Relaxed crystal structures

LiMnScSe3 (P6322), relaxed in r2SCAN+rVV10:
{"group": "P6_322", "cell": {"a": 6.581, "c": 6.324}, "sites": [["Mn", "2b", 0, 0, 0.25], ["Li", "2c", "1/3", "2/3", 0.25], ["Sc", "2d", "1/3", "2/3", 0.75], ["Se", "6g", 0.3323, 0, 0]]}

LiMn2ScSe4 (P21/c), relaxed in r2SCAN+rVV10:
{"group": "P2_1/c", "cell": {"a": 7.598, "b": 6.611, "c": 7.392, "beta": 120.9}, "sites": [["Sc", "2a", 0, 0, 0], ["Li", "2b", 0.5, 0, 0], ["Mn", "4e", 0.262, 0.0155, 0.5182], ["Se", "4e", 0.879, 0.3319, 0.7542], ["Se", "4e", 0.3738, 0.3414, 0.7547]]}

LiMnScSe3 (P6322), relaxed in r2SCAN+rVV10:
{"group": "P6_322", "cell": {"a": 6.586, "c": 6.398}, "sites": [["Li", "2b", 0, 0, 0.25], ["Mn", "2c", "1/3", "2/3", 0.25], ["Sc", "2d", "1/3", "2/3", 0.75], ["Se", "6g", 0.338, 0, 0]]}

LiMnScS3 (P6322), relaxed in r2SCAN+rVV10:
{"group": "P6_322", "cell": {"a": 6.262, "c": 6.166}, "sites": [["Li", "2b", 0, 0, 0.25], ["Mn", "2c", "1/3", "2/3", 0.25], ["Sc", "2d", "1/3", "2/3", 0.75], ["S", "6g", 0.3401, 0, 0]]}

LiScCrSe3 (P6322), relaxed in r2SCAN+rVV10:
{"group": "P6_322", "cell": {"a": 6.553, "c": 6.372}, "sites": [["Li", "2b", 0, 0, 0.25], ["Sc", "2c", "1/3", "2/3", 0.25], ["Cr", "2d", "1/3", "2/3", 0.75], ["Se", "6g", 0.6596, 0, 0]]}

LiFeScS3 (P6322), relaxed in r2SCAN+rVV10:
{"group": "P6_322", "cell": {"a": 6.25, "c": 5.963}, "sites": [["Li", "2b", 0, 0, 0.25], ["Fe", "2c", "1/3", "2/3", 0.25], ["Sc", "2d", "1/3", "2/3", 0.75], ["S", "6g", 0.3391, 0, 0]]}

LiFeScSe3 (P6322), relaxed in r2SCAN+rVV10:
{"group": "P6_322", "cell": {"a": 6.582, "c": 6.181}, "sites": [["Li", "2b", 0, 0, 0.25], ["Fe", "2c", "1/3", "2/3", 0.25], ["Sc", "2d", "1/3", "2/3", 0.75], ["Se", "6g", 0.3374, 0, 0]]}

FeSe (P63/mmc), relaxed in r2SCAN+rVV10:
{"group": "P6_3/mmc", "cell": {"a": 3.826, "c": 5.494}, "sites": [["Fe", "2a", 0, 0, 0], ["Se", "2c", "1/3", "2/3", 0.25]]}

LiNiScS3 (P6322), relaxed in r2SCAN+rVV10:
{"group": "P6_322", "cell": {"a": 6.178, "c": 5.968}, "sites": [["Li", "2b", 0, 0, 0.25], ["Ni", "2c", "1/3", "2/3", 0.25], ["Sc", "2d", "1/3", "2/3", 0.75], ["S", "6g", 0.3408, 0, 0]]}

LiFeScS3 (P6322), relaxed in r2SCAN:
{"group": "P6_322", "cell": {"a": 6.279, "c": 5.982}, "sites": [["Li", "2b", 0, 0, 0.25], ["Fe", "2c", "1/3", "2/3", 0.25], ["Sc", "2d", "1/3", "2/3", 0.75], ["S", "6g", 0.3404, 0, 0]]}

LiFeScS3 (Cmc21), relaxed in r2SCAN+rVV10:
{"group": "Cmc2_1", "cell": {"a": 3.742, "b": 20.171, "c": 6.083}, "sites": [["Sc", "4a", 0, 0.1735, 0], ["Fe", "4a", 0, 0.3744, 0.1055], ["Li", "4a", 0, 0.9558, 0.8342], ["S", "4a", 0, 0.2722, 0.2815], ["S", "4a", 0, 0.9288, 0.24], ["S", "4a", 0, 0.6159, 0.2308]]}

LiFeScS3 (C2/m), relaxed in r2SCAN+rVV10:
{"group": "C2/m", "cell": {"a": 6.304, "b": 10.81, "c": 6.257, "beta": 109.68}, "sites": [["Sc", "4g", 0, 0.169, 0], ["Fe", "2b", 0, 0.5, 0], ["Fe", "2c", 0, 0, 0.5], ["Li", "4h", 0, 0.6652, 0.5], ["S", "4i", 0.2494, 0, 0.2462], ["S", "8j", 0.2521, 0.3387, 0.2495]]}

LiFeScS3 (R3c), relaxed in r2SCAN+rVV10:
{"group": "R3c", "cell": {"a": 6.231, "c": 17.823}, "sites": [["Fe", "6a", 0, 0, 0.998], ["Sc", "6a", 0, 0, 0.1624], ["Li", "6a", 0, 0, 0.3342], ["S", "18b", 0.3386, -0.0016, 0.2461]]}
